Relaxed surfaces of HfW2 (Fd-3m)

Miller indices refer to the conventional cell with roughly a = 7.6 Å. A slab's termination, or an adsorbate's site, needn't be the most stable one. Unless it was free, the lattice is the bulk crystal's, which may come from another functional.

A (111) slab (8 Hf and 16 W atoms), relaxed in r2SCAN:
24
Lattice="5.3646 0 0 0 9.2918 0 0 0 23.7604" pbc="T T F"
W 4.023 2.316 7.728
Hf 1.341 3.84 8.275
Hf 4.023 8.531 8.301
W 0.008 1.54 9.719
W 2.674 1.54 9.719
W 4.023 3.908 9.691
W 0.02 6.23 9.672
W 2.662 6.23 9.672
W 1.341 8.477 9.705
Hf 1.341 3.872 11.355
Hf 4.023 8.515 11.353
W 1.341 0.764 11.893
W 4.023 5.431 11.868
Hf 4.023 2.323 12.405
Hf 1.341 6.972 12.407
W 2.69 4.655 14.041
W 5.357 4.655 14.041
W 1.341 2.287 14.069
W 4.023 7.009 14.056
W 2.703 9.257 14.088
W 5.344 9.257 14.088
Hf 4.023 2.354 15.485
Hf 1.341 6.956 15.459
W 1.341 3.878 16.032

A (111) slab with H2O added as an adsorbate (2 H, 16 Hf, 1 O and 32 W atoms), relaxed in r2SCAN with the first 26 atoms held:
51
Lattice="5.3646 9.2918 0 -5.3646 9.2918 0 0 0 23.7604" pbc="T T F"
W -1.341 11.608 6.478
W 4.023 11.608 6.478
Hf 1.341 3.84 7.025
Hf 1.341 13.132 7.025
Hf -1.341 8.531 7.051
Hf 4.023 8.531 7.051
W -1.341 3.908 8.441
W -2.703 6.23 8.422
W 0.02 6.23 8.422
W 2.662 6.23 8.422
W -1.341 13.2 8.441
W 0.02 15.521 8.422
W 0.008 1.54 8.469
W -4.023 8.477 8.455
W 1.341 8.477 8.455
W -2.69 10.831 8.469
W 0.008 10.831 8.469
W 2.674 10.831 8.469
Hf 1.341 3.872 10.105
Hf -1.341 8.515 10.103
Hf 4.023 8.515 10.103
Hf 1.341 13.163 10.105
W -1.341 5.431 10.618
W -4.023 10.056 10.643
W 1.341 10.056 10.643
W -1.341 14.722 10.618
Hf -1.341 2.323 11.156
Hf -4.023 6.972 11.156
Hf 1.339 6.972 11.156
Hf -1.343 11.614 11.154
W -2.675 4.656 12.79
W -0.01 4.652 12.794
W -1.339 7.009 12.809
W 4.032 7.005 12.801
W -0.013 9.248 12.841
W -2.662 9.253 12.832
W 2.705 9.26 12.831
W -4.025 11.576 12.814
W 1.335 11.578 12.82
W -2.674 13.946 12.797
W -0.008 13.943 12.794
W -0.02 18.546 12.86
Hf -1.347 2.357 14.235
Hf -4.009 6.95 14.208
Hf -1.348 11.638 14.234
Hf 1.38 6.959 14.253
W 1.333 3.867 14.78
W 1.34 13.167 14.785
H 3.11 8.195 15.652
O 2.54 7.542 16.131
H 3.135 6.791 16.292

A (111) slab with NH3 added as an adsorbate (3 H, 16 Hf, 1 N and 32 W atoms), relaxed in r2SCAN with the first 26 atoms held:
52
Lattice="5.3646 9.2918 0 -5.3646 9.2918 0 0 0 23.7604" pbc="T T F"
W -1.341 11.608 6.478
W 4.023 11.608 6.478
Hf 1.341 3.84 7.025
Hf 1.341 13.132 7.025
Hf -1.341 8.531 7.051
Hf 4.023 8.531 7.051
W -1.341 3.908 8.441
W -2.703 6.23 8.422
W 0.02 6.23 8.422
W 2.662 6.23 8.422
W -1.341 13.2 8.441
W 0.02 15.521 8.422
W 0.008 1.54 8.469
W -4.023 8.477 8.455
W 1.341 8.477 8.455
W -2.69 10.831 8.469
W 0.008 10.831 8.469
W 2.674 10.831 8.469
Hf 1.341 3.872 10.105
Hf -1.341 8.515 10.103
Hf 4.023 8.515 10.103
Hf 1.341 13.163 10.105
W -1.341 5.431 10.618
W -4.023 10.056 10.643
W 1.341 10.056 10.643
W -1.341 14.722 10.618
Hf -1.341 2.324 11.153
Hf -4.023 6.973 11.157
Hf 1.341 6.973 11.153
Hf -1.341 11.615 11.153
W -2.677 4.655 12.791
W -0.011 4.653 12.792
W -1.339 7.006 12.813
W 4.022 7.006 12.813
W -2.666 9.251 12.843
W -0.023 9.254 12.829
W 2.706 9.253 12.83
W -4.023 11.578 12.813
W 1.341 11.574 12.825
W -2.671 13.945 12.792
W -0.005 13.947 12.791
W -0.016 18.542 12.842
Hf -1.336 2.359 14.229
Hf -1.346 11.651 14.229
Hf 1.341 16.24 14.21
Hf 1.34 6.982 14.252
W 1.341 3.881 14.776
W 1.341 13.163 14.786
H 1.333 8.966 16.078
N 1.314 7.982 16.355
H 0.468 7.827 16.895
H 2.119 7.805 16.948
